Relaxed crystal structures

Nb3C (Immm), relaxed in r2SCAN:
{"group": "Immm", "cell": {"a": 3.294, "b": 5.717, "c": 12.832}, "sites": [["Nb", "2a", 0, 0, 0], ["Nb", "8l", 0, 0.2457, 0.3396], ["Nb", "2d", 0.5, 0, 0.5], ["C", "4i", 0, 0, 0.1911]]}

V3C (Immm), relaxed in r2SCAN:
{"group": "Immm", "cell": {"a": 3.071, "b": 5.261, "c": 11.292}, "sites": [["V", "2a", 0, 0, 0], ["V", "8l", 0, 0.2443, 0.3445], ["V", "2d", 0.5, 0, 0.5], ["C", "4i", 0, 0, 0.1919]]}

Mo5GaC2 (Immm), relaxed in r2SCAN:
{"group": "Immm", "cell": {"a": 3.075, "b": 5.925, "c": 11.304}, "sites": [["Mo", "2a", 0, 0, 0], ["Mo", "8l", 0, 0.2475, 0.349], ["Ga", "2d", 0.5, 0, 0.5], ["C", "4i", 0, 0, 0.2049]]}
